Relaxed structures from a DFT study of a recoiling Si atom in SiO2; α-quartz structure, bonded to 4 O, 180-atom cell at 0 K, away from that neighbour, 66° from pointing at a bonded neighbour, 68° from the c axis, on a line that passes 1.4 Å from the Si atom 4.7 Å ahead

They can include metastable forms, forms that only their symmetry keeps from distorting, and reference structures, such as a clean host or a free molecule. Many lattices were held, and may come from another functional. Learned potentials proposed many of the starting structures, and made any amorphous part.

A supercell after a recoil (120 O and 60 Si atoms), relaxed in r2SCAN:
180
Lattice="2.4538 -12.7503 5.4025 12.269 4.2501 -5.4025 -4.9076 8.5002 10.8049" pbc="T T T"
Si 8.466 2.302 -3.347
O 10.706 4.887 -3.031
O 8.635 3.44 -2.224
Si 12.244 0.177 -2.039
Si 9.826 4.43 -1.741
Si 7.065 0.235 -1.547
O 11.358 1.318 -1.339
O 9.148 5.758 -1.173
O 6.162 1.387 -0.838
O 8.111 -0.52 -0.553
O 10.713 3.72 -0.586
O 3.446 -0.354 -0.467
Si 11.318 2.314 -0.056
Si 11.239 -6.121 -0.044
Si 8.719 -1.901 0.039
Si 8.627 6.61 0.08
Si 4.003 -1.704 0.208
Si 6.148 5.06 0.436
O 12.715 -5.961 0.577
O 10.196 -1.625 0.629
O 5.543 -1.535 0.682
Si 6.203 2.059 0.672
O 7.793 1.979 0.942
O 7.572 5.68 0.895
O 3.007 2.703 1.044
O 5.841 3.612 1.049
O 10.179 -6.468 1.135
O 12.566 -2.541 1.101
O 10.381 1.662 1.098
O 9.814 7.011 1.074
O 7.856 -2.447 1.291
O 0.184 -1.351 1.266
O 3.212 -2.039 1.581
O 5.175 1.246 1.568
Si 8.674 -6.195 1.653
Si 13.666 -6.408 1.816
Si 11.165 -2.172 1.806
Si 1.584 -2.147 1.834
O 7.851 -7.56 1.944
Si 6.414 -2.082 1.929
Si 9.02 1.828 1.944
Si 3.818 1.894 2.304
O 1.182 -3.645 2.402
O 2.847 0.564 2.398
O 10.617 -3.517 2.522
O 5.792 -3.435 2.551
O 11.332 -1.036 2.944
O 8.743 0.531 2.86
O 9.103 3.16 2.861
O 8.192 9.363 2.92
O 6.598 -9.566 3.046
O 3.99 -5.3 3.018
O 8.696 -5.236 2.965
O 6.568 -0.975 3.098
Si 7.25 -8.122 3.332
O 1.483 -1.361 3.311
Si 9.955 4.315 3.558
Si 2.597 -8.495 3.733
Si 4.898 -4.133 3.698
Si 9.637 -4.111 3.663
O 4.08 2.529 3.69
Si 2.293 -0.046 3.768
Si 7.502 0.121 3.825
O 6.085 -7.251 4.055
O 8.921 5.453 4.135
O 6.656 1.439 4.222
O 3.297 5.476 4.168
O 8.581 -8.043 4.251
O 1.584 -7.358 4.254
O 8.771 -2.903 4.307
O 4.093 -11.341 4.443
O 3.9 -3.097 4.415
O 1.014 3.643 4.395
O 0.454 -5.085 4.494
Si 8.071 9.214 4.494
O 1.328 0.991 4.568
O 5.907 -4.773 4.806
O 3.465 -0.496 4.815
O 10.437 -4.778 4.903
O 3.253 8.127 4.852
O 3.531 -8.923 4.971
O 5.971 4.004 5.148
O 7.838 7.616 5.108
O 8.171 -0.497 5.17
Si 3.401 6.544 5.233
O 6.431 9.406 5.158
Si 1.252 -6.213 5.333
Si 1.354 2.4 5.35
Si 6.095 -6.281 5.376
Si 6.261 2.407 5.442
Si 3.914 -1.879 5.482
Si 8.789 6.221 5.514
Si 8.766 -1.932 5.604
O 5.417 6.634 5.615
Si 4.066 -10.286 5.692
O 2.57 -5.603 6.049
O 0.498 -1.748 6.023
O 5.433 -1.697 6.029
Si 6.366 7.923 6.019
Si 6.186 11.054 5.97
O 7.509 -6.526 6.134
O 0.402 6.893 6.117
O 10.243 -1.754 6.245
O 2.687 2.699 6.194
Si 6.115 5.144 6.242
O 7.661 2.558 6.329
O 4.935 -6.608 6.424
O 5.186 1.82 6.49
O 10.184 1.755 6.544
O 0.157 2.306 6.45
O 7.667 5.604 6.492
O 2.908 -10.802 6.711
O 2.957 -2.288 6.734
O 7.839 -2.555 6.769
O -2.027 6.131 6.837
O 2.893 6.405 6.779
O 5.048 10.473 6.903
Si 3.571 -6.238 7.18
Si 6.33 -2.241 7.248
Si 3.752 2.059 7.191
Si 1.445 -2.139 7.276
Si 8.792 1.999 7.329
Si -1.159 2.316 7.327
Si 1.371 6.499 7.357
O 6.338 7.994 7.596
O 5.49 4.935 7.675
O 2.892 -7.575 7.752
O 5.761 -3.628 7.828
O 3.267 0.638 7.794
O 0.989 -3.541 7.941
O -1.347 0.812 7.92
O 0.888 5.069 7.935
O 8.327 0.588 7.982
O 3.015 9.434 8.071
O 1.286 -9.546 8.387
O 3.759 -5.179 8.401
O 6.356 -1.135 8.435
O 1.331 -0.992 8.427
O 3.872 3.071 8.467
O 9.056 3.06 8.523
O -1.09 3.394 8.542
O 1.247 7.609 8.529
Si 2.284 -8.411 8.981
Si 0 -4.18 9.047
Si 4.774 -4.088 9.014
Si 2.308 0.164 9.004
Si 4.763 4.3 8.988
Si 7.294 0.004 9.071
Si -0.088 4.535 9.111
Si -2.419 8.719 9.191
O 3.949 -2.828 9.592
O 1.442 1.408 9.575
O -0.906 -3 9.681
O 6.353 1.148 9.7
O 3.893 5.471 9.675
O -0.934 5.713 9.788
O 1.392 -7.447 9.94
O 5.906 3.75 10.003
O 0.838 -4.87 10.244
O 8.214 -0.697 10.226
O 3.208 -0.408 10.22
O -1.53 -0.505 10.252
O 0.802 3.896 10.277
Si 3.79 -1.787 10.812
Si 1.403 2.502 10.77
Si -1.027 -1.918 10.875
O -3.283 5.73 10.854
Si 1.375 -6.206 10.969
O 2.877 2.948 11.277
O 0.386 -1.615 11.586
O 5.181 -1.442 11.572
O -2.152 2.455 11.624
O 2.827 -2.467 11.912
O 0.43 1.908 11.931
Si 1.447 -2.158 12.682
Si -0.97 2.041 12.709
Si -1.027 -6.319 12.865
O 0.918 -3.527 13.333
O -1.402 0.613 13.324
O -0.99 -5.14 13.966

A supercell after a recoil (120 O and 60 Si atoms), relaxed in r2SCAN:
180
Lattice="2.4538 -12.7503 5.4025 12.269 4.2501 -5.4025 -4.9076 8.5002 10.8049" pbc="T T T"
Si 8.707 2.371 -3.397
O 10.513 5.107 -2.714
O 11.263 -0.951 -2.442
O 8.588 3.465 -2.213
Si 7.416 -0.083 -1.951
Si 12.24 0.173 -1.811
Si 9.604 4.508 -1.511
O 11.354 1.412 -1.285
O 6.244 0.81 -1.166
O 5.889 3.429 -0.876
O 8.277 -0.673 -0.716
O 8.714 5.6 -0.683
O 3.311 -0.485 -0.543
O 10.601 3.778 -0.466
Si 3.949 -1.891 -0.072
Si 6.227 2.081 -0.062
Si 11.236 -6.206 -0.007
Si 11.212 2.363 0.017
Si 8.765 -1.987 0.066
Si 8.86 6.905 0.274
O 7.74 2.227 0.498
O 12.726 -6.008 0.572
O 7.84 -5.789 0.697
O 10.218 -1.67 0.696
O 5.327 -1.604 0.707
O 2.767 2.814 0.849
O 2.902 -2.617 0.94
O 12.653 -2.52 1.079
O 10.238 1.659 1.099
O 5.197 2.011 1.213
O 10.267 -6.495 1.255
O 7.759 -2.368 1.276
O 0.374 1.802 1.309
Si 1.497 -2.261 1.666
Si 8.759 1.933 1.708
Si 11.247 -2.233 1.809
O 8.168 6.865 1.767
Si 13.601 -6.41 1.869
Si 8.792 -6.327 1.89
Si 6.295 -2.095 1.904
Si 3.803 2.35 2.018
O 6.391 4.703 2.301
O 8.272 -7.749 2.435
O 0.979 -3.598 2.414
O 10.695 -3.618 2.432
Si 5.505 5.937 2.434
O 5.754 -3.474 2.545
O 8.274 0.612 2.499
O 8.044 9.375 2.485
O 3.367 0.891 2.572
O 1.626 -1.08 2.754
O 8.863 3.137 2.772
O 6.312 -9.468 2.889
O 3.919 -5.325 2.976
O 11.431 -1.177 3.014
Si 7.798 7.874 2.972
O 8.817 -5.275 3.13
O 6.299 -0.959 3.061
O 3.588 3.396 3.294
O 6.164 7.434 3.294
Si 9.757 4.241 3.503
Si 7.376 -8.466 3.58
Si 2.417 -8.355 3.642
Si 2.398 0.079 3.558
O 4.308 5.846 3.581
Si 4.844 -4.195 3.667
Si 9.76 -4.076 3.671
Si 7.237 0.212 3.672
O 1.569 -7.083 4.168
O 8.863 -2.832 4.196
O 1.308 1.058 4.247
O 6.354 1.488 4.171
O 3.971 -11.405 4.369
O 6.552 -7.348 4.386
O 3.835 -3.136 4.36
O 8.474 7.678 4.426
Si 3.948 4.526 4.481
O 8.804 5.127 4.45
O 3.703 8.266 4.543
O 3.298 -0.568 4.726
O 0.79 3.58 4.743
Si 5.278 8.001 4.677
O 5.838 -4.851 4.765
O 6.042 9.412 4.8
O 3.196 -8.979 4.913
O 0.79 -4.674 4.854
O 10.679 -4.572 4.915
O 8.116 -0.369 4.914
O 5.276 3.853 5.168
Si 1.38 -6.072 5.416
Si 3.828 -1.912 5.42
Si 8.765 -1.765 5.416
Si 1.345 2.204 5.383
Si 6.128 2.485 5.442
Si 8.866 6.421 5.395
Si 6.253 -6.23 5.503
Si 6.247 10.847 5.535
Si 3.813 -10.323 5.568
O 2.935 5.243 5.679
O 5.346 -1.597 5.888
O 2.85 2.443 5.945
O 0.551 6.549 5.95
O 5.505 7.007 5.911
O -1.829 2.833 5.997
O 0.393 -1.645 6.097
O 10.23 -1.512 6.058
O 7.572 2.824 6.097
O 2.752 -5.744 6.193
O 5.076 -6.781 6.454
O 7.502 -5.982 6.499
O 10.052 1.996 6.473
O 7.798 -2.39 6.558
O 0.451 1.738 6.646
O 5.284 1.656 6.562
O 7.847 6.189 6.629
O 2.882 -2.3 6.681
Si 1.83 5.932 6.753
O 5.321 10.86 6.855
Si 6.295 -2.121 7.079
Si 3.832 1.998 7.172
Si -0.984 2.181 7.23
Si 8.624 2.24 7.185
Si 6.351 6.449 7.182
Si 3.771 -6.368 7.285
Si 1.388 -2.122 7.283
Si 11.175 -2.033 7.267
O 5.667 -3.508 7.609
O 1.268 4.752 7.741
O 8.111 0.845 7.829
O -1.736 0.89 7.811
O 5.676 5.123 7.798
O 2.225 7.176 7.786
O 0.905 -3.521 7.927
O 3.292 0.651 7.861
O 3.222 -7.708 7.981
O 3.428 9.419 7.983
O 1.309 -9.445 8.32
O 6.32 -1.063 8.297
O 3.927 3.201 8.254
O -0.835 3.301 8.387
O 8.778 3.313 8.387
O 4.037 -5.305 8.481
O 1.38 -1.014 8.467
Si 4.949 -4.063 8.944
Si 0.206 4.417 8.931
Si 7.282 0.048 8.965
Si 4.875 4.312 8.953
Si 2.281 -8.424 9.074
Si 0.032 -4.244 9.08
Si 2.359 0.119 9.069
O -0.649 5.705 9.419
O 4.034 -2.975 9.706
O 1.503 1.344 9.677
O 1.294 -7.372 9.786
O -1.026 -3.241 9.761
O 6.307 1.027 9.795
O 3.927 5.291 9.811
O -1.395 -0.665 9.871
O 8.343 -0.692 9.941
O 5.93 3.611 9.957
O 1.045 -4.802 10.223
O 3.29 -0.488 10.242
O 0.957 3.845 10.249
Si -1.087 -1.971 10.755
Si 1.449 -6.216 10.903
Si 3.866 -1.859 10.872
Si 1.475 2.443 10.866
O -4.47 6.725 11.346
O -1.94 2.455 11.406
O 0.346 -1.729 11.451
O 5.287 -1.522 11.561
O 2.843 -2.428 11.992
O 0.521 1.884 12.046
O 0.411 -6.548 12.116
Si 1.371 -2.164 12.614
Si -0.972 2.033 12.638
O 0.883 -3.533 13.318
O -1.45 0.632 13.293
O -1.053 -5.193 13.859
Si -0.066 -4.087 14.508
